Relaxed structures from a DFT study of In on Ir's site at the 1/2⟨110⟩ 60° dislocation in Ir (Fm-3m)

They can include metastable forms and reference structures, such as a clean host or a free molecule. Learned potentials proposed many of the starting structures, and made any amorphous part.

The defect in the dipole's cell (InIr629), relaxed in PBEsol with the first 426 atoms held:
630
Lattice="41.2196 0 -0.6772 1.2199 26.5685 0.7014 0 0 8.1259" pbc="T T T"
Ir 24.336 1.26 -0.314
Ir 26.027 3.374 -0.24
Ir 32.51 5.323 -0.163
Ir 27.737 5.492 -0.171
Ir 22.82 5.698 -0.175
Ir 40.429 3.069 -0.131
Ir 37.247 5.254 -0.142
Ir 34.148 7.5 -0.118
Ir 38.822 7.468 -0.115
Ir 29.502 7.641 -0.119
Ir 24.94 7.872 -0.109
Ir 20.484 8.04 -0.073
Ir 35.735 9.694 -0.085
Ir 40.367 9.702 -0.11
Ir 31.114 9.81 -0.072
Ir 26.536 10.019 -0.053
Ir 16.011 7.983 0.024
Ir 21.998 10.23 -0.01
Ir 28.119 12.183 -0.007
Ir 23.564 12.403 0.025
Ir 17.475 10.246 0.074
Ir 19.005 12.484 0.07
Ir 25.146 14.57 0.064
Ir 15.953 14.682 0.139
Ir 20.551 14.695 0.09
Ir 22.118 16.889 0.12
Ir 12.946 10.178 0.213
Ir 14.444 12.432 0.158
Ir 11.351 14.57 0.23
Ir 23.715 19.074 0.159
Ir 11.497 7.925 0.259
Ir 9.859 12.287 0.304
Ir 23.893 25.694 0.313
Ir 8.376 9.992 0.387
Ir 5.27 12.09 0.448
Ir 6.76 14.384 0.36
Ir 2.274 7.549 0.544
Ir 6.922 7.704 0.468
Ir 3.773 9.811 0.503
Ir 2.463 0.949 0.604
Ir 3.997 3.19 0.607
Ir 0.762 5.301 0.563
Ir 5.506 5.436 0.586
Ir 0.671 11.952 0.553
Ir 7.292 1.122 0.678
Ir 8.803 3.365 0.669
Ir 10.305 5.602 0.677
Ir 12.145 1.304 0.775
Ir 17.028 1.386 0.948
Ir 13.699 3.519 0.879
Ir 21.9 1.357 1.022
Ir 18.641 3.585 1.041
Ir 23.597 3.489 1.104
Ir 15.245 5.711 1.092
Ir 34.88 5.274 1.2
Ir 39.614 5.263 1.228
Ir 30.131 5.398 1.186
Ir 25.317 5.599 1.183
Ir 20.22 5.746 1.175
Ir 36.484 7.469 1.239
Ir 41.159 7.496 1.235
Ir 31.819 7.558 1.235
Ir 27.206 7.746 1.238
Ir 18.258 8.008 1.315
Ir 22.705 7.995 1.259
Ir 33.421 9.737 1.276
Ir 38.051 9.682 1.26
Ir 28.818 9.905 1.289
Ir 24.265 10.141 1.319
Ir 19.733 10.259 1.379
Ir 25.842 12.299 1.363
Ir 21.284 12.469 1.398
Ir 22.851 14.649 1.43
Ir 5.482 23.209 1.39
Ir 6.988 25.452 1.382
Ir 13.752 7.978 1.495
Ir 15.216 10.219 1.49
Ir 16.726 12.467 1.462
Ir 13.652 14.636 1.533
Ir 18.251 14.704 1.465
Ir 24.428 16.827 1.468
Ir 15.171 16.891 1.512
Ir 19.802 16.921 1.481
Ir 12.038 19.034 1.535
Ir 16.707 19.131 1.51
Ir 21.382 19.122 1.511
Ir 8.789 21.141 1.481
Ir 13.537 21.285 1.504
Ir 18.272 21.353 1.531
Ir 10.291 23.387 1.456
Ir 15.081 23.522 1.514
Ir 11.82 25.629 1.454
Ir 12.154 12.372 1.579
Ir 9.054 14.484 1.645
Ir 10.546 16.768 1.584
Ir 7.398 18.868 1.626
Ir 23.007 21.306 1.554
Ir 24.653 23.467 1.613
Ir 19.867 23.557 1.579
Ir 16.652 25.742 1.564
Ir 21.483 25.749 1.647
Ir 9.222 7.81 1.74
Ir 10.664 10.097 1.656
Ir 7.565 12.187 1.735
Ir 5.95 16.577 1.71
Ir 6.079 9.893 1.807
Ir 4.466 14.286 1.794
Ir 1.602 3.119 1.934
Ir 3.131 5.362 1.928
Ir 4.603 7.618 1.871
Ir 1.461 9.747 1.895
Ir 2.972 12.011 1.86
Ir 4.875 1.031 1.997
Ir 6.399 3.274 1.99
Ir 7.892 5.521 1.958
Ir 9.719 1.218 2.072
Ir 11.224 3.461 2.081
Ir 14.583 1.353 2.225
Ir 19.468 1.397 2.347
Ir 16.165 3.555 2.34
Ir 12.782 5.647 2.277
Ir 24.336 1.26 2.395
Ir 21.138 3.581 2.435
Ir 26.027 3.374 2.469
Ir 32.51 5.323 2.546
Ir 27.737 5.492 2.538
Ir 17.706 5.741 2.507
Ir 22.82 5.698 2.534
Ir 40.429 3.069 2.577
Ir 37.247 5.254 2.567
Ir 34.148 7.5 2.59
Ir 38.822 7.468 2.594
Ir 29.502 7.641 2.589
Ir 24.94 7.872 2.6
Ir 20.484 8.04 2.636
Ir 35.735 9.694 2.624
Ir 40.367 9.702 2.598
Ir 31.114 9.81 2.636
Ir 16.011 7.983 2.732
Ir 26.536 10.019 2.656
Ir 21.998 10.23 2.698
Ir 28.119 12.183 2.702
Ir 23.564 12.403 2.733
Ir 4.559 25.355 2.693
Ir 17.475 10.246 2.783
Ir 19.005 12.484 2.778
Ir 25.146 14.57 2.772
Ir 15.953 14.682 2.848
Ir 20.551 14.695 2.799
Ir 17.486 16.921 2.847
Ir 22.118 16.889 2.828
Ir 6.395 21.055 2.807
Ir 11.166 21.22 2.848
Ir 7.888 23.301 2.78
Ir 12.688 23.464 2.837
Ir 9.407 25.544 2.772
Ir 12.946 10.178 2.922
Ir 14.444 12.432 2.867
Ir 11.351 14.57 2.938
Ir 12.857 16.839 2.896
Ir 9.711 18.96 2.923
Ir 14.371 19.093 2.871
Ir 19.045 19.142 2.863
Ir 23.715 19.074 2.867
Ir 15.905 21.333 2.87
Ir 20.639 21.343 2.898
Ir 17.475 23.554 2.904
Ir 14.233 25.7 2.857
Ir 11.497 7.925 2.968
Ir 9.859 12.287 3.013
Ir 8.244 16.68 2.993
Ir 22.258 23.529 2.953
Ir 23.893 25.694 3.022
Ir 19.07 25.762 2.969
Ir 8.376 9.992 3.096
Ir 6.76 14.384 3.069
Ir 5.106 18.754 3.079
Ir 6.922 7.704 3.177
Ir 3.773 9.811 3.212
Ir 5.27 12.09 3.156
Ir 2.463 0.949 3.312
Ir 3.997 3.19 3.316
Ir 0.762 5.301 3.272
Ir 5.506 5.436 3.295
Ir 2.274 7.549 3.253
Ir 0.671 11.952 3.262
Ir 7.292 1.122 3.386
Ir 8.803 3.365 3.377
Ir 10.305 5.602 3.386
Ir 12.145 1.304 3.484
Ir 13.699 3.519 3.587
Ir 17.028 1.386 3.657
Ir 21.9 1.357 3.731
Ir 18.641 3.585 3.749
Ir 23.597 3.489 3.813
Ir 15.245 5.711 3.801
Ir 34.88 5.274 3.908
Ir 39.614 5.263 3.937
Ir 30.131 5.398 3.894
Ir 25.317 5.599 3.892
Ir 20.22 5.746 3.883
Ir 36.484 7.469 3.947
Ir 41.159 7.496 3.944
Ir 31.819 7.558 3.943
Ir 27.206 7.746 3.947
Ir 18.258 8.008 4.023
Ir 22.705 7.995 3.968
Ir 33.421 9.737 3.985
Ir 38.051 9.682 3.968
Ir 28.818 9.905 3.998
Ir 24.265 10.141 4.028
Ir 19.733 10.259 4.088
Ir 25.842 12.299 4.071
Ir 21.284 12.469 4.106
Ir 22.851 14.649 4.139
Ir 5.482 23.209 4.098
Ir 6.988 25.452 4.091
Ir 13.752 7.978 4.203
Ir 15.216 10.219 4.199
Ir 16.726 12.467 4.17
Ir 13.652 14.636 4.241
Ir 18.251 14.704 4.174
Ir 24.428 16.827 4.177
Ir 15.171 16.891 4.221
Ir 19.802 16.921 4.19
Ir 12.038 19.034 4.244
Ir 16.707 19.132 4.218
Ir 21.382 19.122 4.219
Ir 8.789 21.141 4.19
Ir 13.537 21.285 4.213
Ir 18.272 21.353 4.239
Ir 10.291 23.387 4.164
Ir 15.081 23.522 4.222
Ir 11.82 25.629 4.163
Ir 12.154 12.372 4.288
Ir 10.546 16.768 4.292
Ir 7.398 18.868 4.335
Ir 23.007 21.306 4.263
Ir 24.653 23.467 4.322
Ir 19.867 23.557 4.287
Ir 16.652 25.742 4.273
Ir 9.222 7.81 4.449
Ir 10.664 10.097 4.365
Ir 7.565 12.187 4.444
Ir 9.054 14.484 4.353
Ir 5.95 16.577 4.419
Ir 21.483 25.749 4.355
Ir 6.079 9.893 4.516
Ir 4.466 14.286 4.503
Ir 1.602 3.119 4.642
Ir 3.131 5.362 4.637
Ir 4.603 7.618 4.579
Ir 1.461 9.747 4.604
Ir 2.972 12.011 4.569
Ir 4.875 1.031 4.705
Ir 6.399 3.274 4.699
Ir 7.892 5.521 4.667
Ir 9.719 1.218 4.78
Ir 11.224 3.461 4.79
Ir 14.583 1.353 4.933
Ir 16.165 3.555 5.048
Ir 12.782 5.647 4.985
Ir 24.336 1.26 5.103
Ir 19.468 1.397 5.056
Ir 21.138 3.581 5.144
Ir 26.027 3.374 5.178
Ir 27.737 5.492 5.246
Ir 17.706 5.741 5.216
Ir 22.82 5.698 5.243
Ir 40.429 3.069 5.286
Ir 32.51 5.323 5.254
Ir 37.247 5.254 5.275
Ir 34.148 7.5 5.299
Ir 38.822 7.468 5.302
Ir 29.502 7.641 5.298
Ir 24.94 7.872 5.308
Ir 20.484 8.04 5.344
Ir 35.735 9.694 5.333
Ir 40.367 9.702 5.307
Ir 31.114 9.81 5.345
Ir 16.011 7.983 5.441
Ir 26.536 10.019 5.365
Ir 21.998 10.23 5.407
Ir 28.119 12.183 5.411
Ir 23.564 12.403 5.442
Ir 4.559 25.355 5.402
Ir 17.475 10.246 5.492
Ir 19.005 12.484 5.487
Ir 25.146 14.57 5.481
Ir 20.551 14.695 5.508
Ir 22.118 16.889 5.537
Ir 6.395 21.055 5.516
Ir 7.888 23.301 5.489
Ir 12.688 23.464 5.546
Ir 9.407 25.544 5.481
Ir 12.946 10.178 5.63
Ir 14.444 12.432 5.576
Ir 11.351 14.57 5.647
Ir 15.953 14.682 5.556
Ir 12.857 16.839 5.605
Ir 17.486 16.921 5.556
Ir 9.711 18.96 5.631
Ir 14.371 19.093 5.58
Ir 19.045 19.142 5.572
Ir 23.715 19.074 5.576
Ir 11.166 21.22 5.557
Ir 15.905 21.333 5.579
Ir 20.639 21.343 5.607
Ir 17.475 23.554 5.613
Ir 14.233 25.7 5.565
Ir 11.497 7.925 5.676
Ir 9.859 12.287 5.722
Ir 8.244 16.68 5.702
Ir 22.258 23.529 5.662
Ir 23.893 25.694 5.73
Ir 19.07 25.762 5.678
Ir 8.376 9.992 5.804
Ir 6.76 14.384 5.778
Ir 5.106 18.754 5.788
Ir 6.922 7.704 5.885
Ir 3.773 9.811 5.921
Ir 5.27 12.09 5.865
Ir 2.463 0.949 6.021
Ir 3.997 3.19 6.024
Ir 0.762 5.301 5.981
Ir 5.506 5.436 6.003
Ir 2.274 7.549 5.961
Ir 0.671 11.952 5.971
Ir 7.292 1.122 6.095
Ir 8.803 3.365 6.086
Ir 10.305 5.602 6.094
Ir 12.145 1.304 6.192
Ir 13.699 3.519 6.296
Ir 17.028 1.386 6.366
Ir 21.9 1.357 6.439
Ir 23.597 3.489 6.521
Ir 18.641 3.585 6.458
Ir 15.245 5.711 6.509
Ir 34.88 5.274 6.617
Ir 39.614 5.263 6.645
Ir 30.131 5.398 6.603
Ir 25.317 5.599 6.6
Ir 20.22 5.746 6.592
Ir 36.484 7.469 6.656
Ir 41.159 7.496 6.652
Ir 31.819 7.558 6.652
Ir 27.206 7.746 6.655
Ir 18.258 8.008 6.732
Ir 22.705 7.995 6.677
Ir 33.421 9.737 6.694
Ir 38.051 9.682 6.677
Ir 28.818 9.905 6.707
Ir 24.265 10.141 6.737
Ir 19.733 10.259 6.796
Ir 25.842 12.299 6.78
Ir 21.284 12.469 6.815
Ir 22.851 14.649 6.848
Ir 5.482 23.209 6.807
Ir 6.988 25.452 6.799
Ir 13.752 7.978 6.912
Ir 15.216 10.219 6.908
Ir 16.726 12.467 6.879
Ir 18.251 14.704 6.882
Ir 24.428 16.827 6.886
Ir 15.171 16.891 6.929
Ir 19.802 16.921 6.899
Ir 16.707 19.132 6.927
Ir 21.382 19.122 6.928
Ir 8.789 21.141 6.899
Ir 13.537 21.285 6.922
Ir 18.272 21.353 6.948
Ir 10.291 23.387 6.873
Ir 15.081 23.522 6.931
Ir 11.82 25.629 6.871
Ir 12.154 12.372 6.997
Ir 13.652 14.636 6.95
Ir 10.546 16.768 7.001
Ir 7.398 18.868 7.043
Ir 12.038 19.034 6.952
Ir 23.007 21.306 6.971
Ir 24.653 23.467 7.03
Ir 19.867 23.557 6.996
Ir 16.652 25.742 6.982
Ir 10.664 10.097 7.074
Ir 9.054 14.484 7.062
Ir 5.95 16.577 7.128
Ir 21.483 25.749 7.064
Ir 9.222 7.81 7.158
Ir 6.079 9.893 7.224
Ir 7.565 12.187 7.153
Ir 4.466 14.286 7.211
Ir 3.131 5.362 7.346
Ir 4.603 7.618 7.288
Ir 1.461 9.747 7.313
Ir 2.972 12.011 7.277
Ir 4.875 1.031 7.414
Ir 1.602 3.119 7.351
Ir 6.399 3.274 7.407
Ir 7.892 5.521 7.376
Ir 9.719 1.218 7.489
Ir 11.224 3.461 7.498
Ir 14.583 1.353 7.642
Ir 12.782 5.647 7.694
Ir 19.468 1.397 7.765
Ir 16.165 3.555 7.757
Ir 21.138 3.581 7.852
Ir 17.706 5.741 7.925
Ir 4.559 25.355 8.11
Ir 6.395 21.055 8.225
Ir 7.888 23.301 8.198
Ir 9.407 25.544 8.19
Ir 12.857 16.839 8.313
Ir 17.486 16.921 8.265
Ir 9.711 18.96 8.34
Ir 14.371 19.093 8.289
Ir 19.045 19.142 8.28
Ir 11.166 21.22 8.266
Ir 15.905 21.333 8.287
Ir 20.639 21.343 8.316
Ir 12.688 23.464 8.254
Ir 17.475 23.554 8.321
Ir 14.233 25.7 8.274
Ir 8.244 16.68 8.411
Ir 22.258 23.529 8.371
Ir 19.07 25.762 8.387
Ir 5.106 18.754 8.497
Ir 34.018 0.869 -0.257
Ir 29.188 1.043 -0.291
Ir 38.847 0.856 -0.189
Ir 35.643 3.056 -0.191
Ir 30.855 3.169 -0.223
Ir 37.293 11.898 -0.064
Ir 38.825 14.13 -0.055
Ir 40.339 16.374 -0.078
Ir 41.807 18.624 -0.062
Ir 32.692 11.982 -0.033
Ir 34.265 14.153 0.001
Ir 29.708 14.353 0.036
Ir 35.823 16.35 0.027
Ir 31.284 16.507 0.079
Ir 26.728 16.741 0.107
Ir 37.316 18.597 0.088
Ir 32.877 18.654 0.135
Ir 28.342 18.903 0.156
In 35.216 20.868 0.205
Ir 30.143 21.056 0.212
Ir 25.378 21.24 0.207
Ir 40.26 20.883 0.28
Ir 31.907 23.16 0.285
Ir 27.051 23.382 0.269
Ir 28.727 25.502 0.339
Ir 3.665 16.476 0.444
Ir 36.928 23.055 0.359
Ir 38.505 25.237 0.439
Ir 33.592 25.28 0.366
Ir 2.172 14.209 0.515
Ir 41.792 23.078 0.474
Ir 36.429 0.845 1.126
Ir 31.607 0.945 1.077
Ir 26.764 1.153 1.052
Ir 33.253 3.096 1.145
Ir 28.447 3.267 1.123
Ir 38.035 3.049 1.189
Ir 34.992 11.921 1.308
Ir 39.591 11.913 1.265
Ir 30.399 12.071 1.334
Ir 36.548 14.112 1.33
Ir 41.104 14.159 1.253
Ir 38.08 16.352 1.336
Ir 3.973 20.986 1.341
Ir 2.136 25.282 1.273
Ir 31.983 14.233 1.373
Ir 27.43 14.465 1.405
Ir 33.551 16.387 1.41
Ir 39.552 18.612 1.391
Ir 29.014 16.633 1.45
Ir 35.091 18.519 1.482
Ir 30.626 18.794 1.505
Ir 26.036 19 1.513
Ir 32.508 20.925 1.581
Ir 37.866 20.858 1.61
Ir 27.754 21.153 1.564
Ir 29.461 23.28 1.631
Ir 34.305 23.08 1.69
Ir 36.029 25.212 1.749
Ir 31.154 25.389 1.706
Ir 26.307 25.606 1.682
Ir 2.84 18.653 1.849
Ir 39.34 23.053 1.759
Ir 0.053 0.892 1.907
Ir 1.386 16.408 1.883
Ir 40.922 25.251 1.854
Ir 29.187 1.045 2.416
Ir 1.496 20.937 2.431
Ir 34.022 0.872 2.451
Ir 38.85 0.857 2.523
Ir 35.643 3.056 2.518
Ir 30.854 3.17 2.488
Ir 37.294 11.897 2.645
Ir 40.34 16.376 2.631
Ir 41.809 18.622 2.644
Ir 32.691 11.98 2.676
Ir 34.264 14.147 2.709
Ir 38.825 14.13 2.654
Ir 29.709 14.352 2.744
Ir 35.827 16.322 2.735
Ir 3.051 23.118 2.667
Ir 31.288 16.512 2.788
Ir 26.727 16.739 2.815
Ir 37.307 18.591 2.795
Ir 32.871 18.65 2.844
Ir 28.34 18.901 2.863
Ir 35.2 20.865 2.941
Ir 30.127 21.052 2.932
Ir 25.372 21.24 2.916
Ir 40.281 20.888 2.996
Ir 36.824 22.999 3.045
Ir 31.883 23.16 2.999
Ir 27.046 23.382 2.978
Ir 28.728 25.502 3.047
Ir 38.466 25.211 3.146
Ir 33.587 25.287 3.086
Ir 2.172 14.21 3.223
Ir 3.664 16.476 3.153
Ir 41.798 23.085 3.181
Ir 36.431 0.844 3.833
Ir 31.613 0.933 3.785
Ir 26.763 1.154 3.761
Ir 28.446 3.266 3.831
Ir 38.033 3.049 3.897
Ir 33.25 3.098 3.854
Ir 34.993 11.921 4.016
Ir 39.592 11.913 3.973
Ir 30.4 12.072 4.043
Ir 36.545 14.125 4.042
Ir 41.105 14.157 3.961
Ir 38.086 16.355 4.043
Ir 2.137 25.283 3.982
Ir 31.984 14.237 4.082
Ir 27.43 14.467 4.114
Ir 33.556 16.393 4.118
Ir 39.554 18.615 4.098
Ir 3.974 20.985 4.051
Ir 29.014 16.632 4.159
Ir 35.093 18.552 4.172
Ir 30.62 18.787 4.212
Ir 26.036 19 4.222
Ir 32.622 20.938 4.276
Ir 37.805 20.863 4.298
Ir 27.759 21.154 4.273
Ir 29.459 23.282 4.34
Ir 34.349 23.033 4.377
Ir 31.147 25.393 4.413
Ir 26.307 25.606 4.391
Ir 39.339 23.044 4.463
Ir 36.033 25.211 4.461
Ir 0.052 0.89 4.615
Ir 1.386 16.408 4.592
Ir 2.841 18.652 4.557
Ir 40.916 25.247 4.56
Ir 29.187 1.045 5.128
Ir 1.483 20.939 5.137
Ir 34.023 0.871 5.161
Ir 38.849 0.857 5.229
Ir 35.643 3.057 5.227
Ir 30.854 3.171 5.193
Ir 40.341 16.374 5.339
Ir 37.293 11.898 5.351
Ir 32.692 11.981 5.384
Ir 34.263 14.148 5.419
Ir 38.824 14.131 5.362
Ir 35.828 16.326 5.436
Ir 41.811 18.619 5.353
Ir 3.056 23.117 5.374
Ir 29.708 14.352 5.453
Ir 31.287 16.511 5.497
Ir 26.727 16.74 5.525
Ir 37.306 18.594 5.508
Ir 32.867 18.65 5.553
Ir 28.34 18.901 5.574
Ir 35.254 20.842 5.6
Ir 30.128 21.051 5.616
Ir 25.373 21.239 5.622
Ir 40.288 20.884 5.697
Ir 31.891 23.16 5.698
Ir 27.047 23.382 5.687
Ir 36.832 23.001 5.776
Ir 33.584 25.292 5.781
Ir 28.728 25.501 5.756
Ir 2.172 14.21 5.932
Ir 3.665 16.476 5.861
Ir 41.801 23.084 5.892
Ir 38.467 25.213 5.852
Ir 36.428 0.844 6.54
Ir 31.606 0.947 6.495
Ir 26.764 1.153 6.47
Ir 28.447 3.267 6.54
Ir 38.035 3.049 6.606
Ir 33.253 3.096 6.562
Ir 34.992 11.921 6.725
Ir 39.59 11.913 6.682
Ir 41.104 14.159 6.67
Ir 2.139 25.284 6.69
Ir 30.399 12.071 6.75
Ir 36.547 14.113 6.75
Ir 31.982 14.232 6.791
Ir 27.43 14.465 6.823
Ir 33.55 16.386 6.827
Ir 38.081 16.354 6.751
Ir 35.088 18.507 6.849
Ir 39.555 18.612 6.802
Ir 3.977 20.985 6.759
Ir 29.013 16.633 6.867
Ir 30.626 18.796 6.922
Ir 26.036 19 6.93
Ir 32.497 20.919 6.972
Ir 37.862 20.853 6.984
Ir 27.752 21.153 6.982
Ir 29.459 23.28 7.048
Ir 34.31 23.075 7.066
Ir 31.153 25.389 7.121
Ir 26.307 25.606 7.099
Ir 39.345 23.051 7.167
Ir 36.027 25.207 7.17
Ir 0.054 0.892 7.323
Ir 1.386 16.409 7.302
Ir 2.84 18.653 7.267
Ir 40.926 25.25 7.267
Ir 1.491 20.936 7.845
Ir 3.047 23.117 8.082
